Relaxed point defects in La4Ni2SnCd (P21/m)

Each is one defect in a periodic cell, named by the atoms that it adds and removes. Nearby atoms may have rearranged, and its site needn't be the most stable one. Unless it was free, the lattice is the bulk crystal's, which may come from another functional.

One interstitial H atom (Cd4HLa16Ni8Sn4), relaxed in r2SCAN with the lattice free:
33
Lattice="0 9.0049 0 8.4188 -4.5024 -0.1267 8.6604 0 -12.0462" pbc="T T T"
Ni 12.192 -1.12 -11.816
Ni 12.239 3.382 -11.8
La 15.123 3.382 -11.359
La 15.084 -1.12 -11.327
Cd 9.987 3.382 -10.256
Cd 10 -1.12 -10.237
La 12.423 1.142 -9.77
La 12.423 5.623 -9.77
La 8.134 1.113 -8.35
La 8.134 5.651 -8.35
Sn 5.725 3.382 -7.923
Sn 5.708 7.885 -7.866
La 10.913 3.382 -6.682
La 10.908 -1.12 -6.648
Ni 8.049 3.382 -6.453
Ni 7.968 -1.12 -6.349
Ni 9.131 1.131 -5.791
Ni 9.131 5.634 -5.791
La 6.155 1.199 -5.449
La 6.155 5.566 -5.449
H 6.414 3.382 -4.231
Sn 2.946 1.123 -4.086
Sn 2.946 5.642 -4.086
La 8.942 -1.12 -3.788
La 8.869 3.382 -3.792
La 4.763 3.382 -2.396
La 4.654 -1.12 -2.335
Cd 7.126 1.045 -1.82
Cd 7.126 5.719 -1.82
La 1.992 1.137 -0.758
La 1.992 5.627 -0.758
Ni 4.884 1.142 -0.286
Ni 4.884 5.623 -0.286
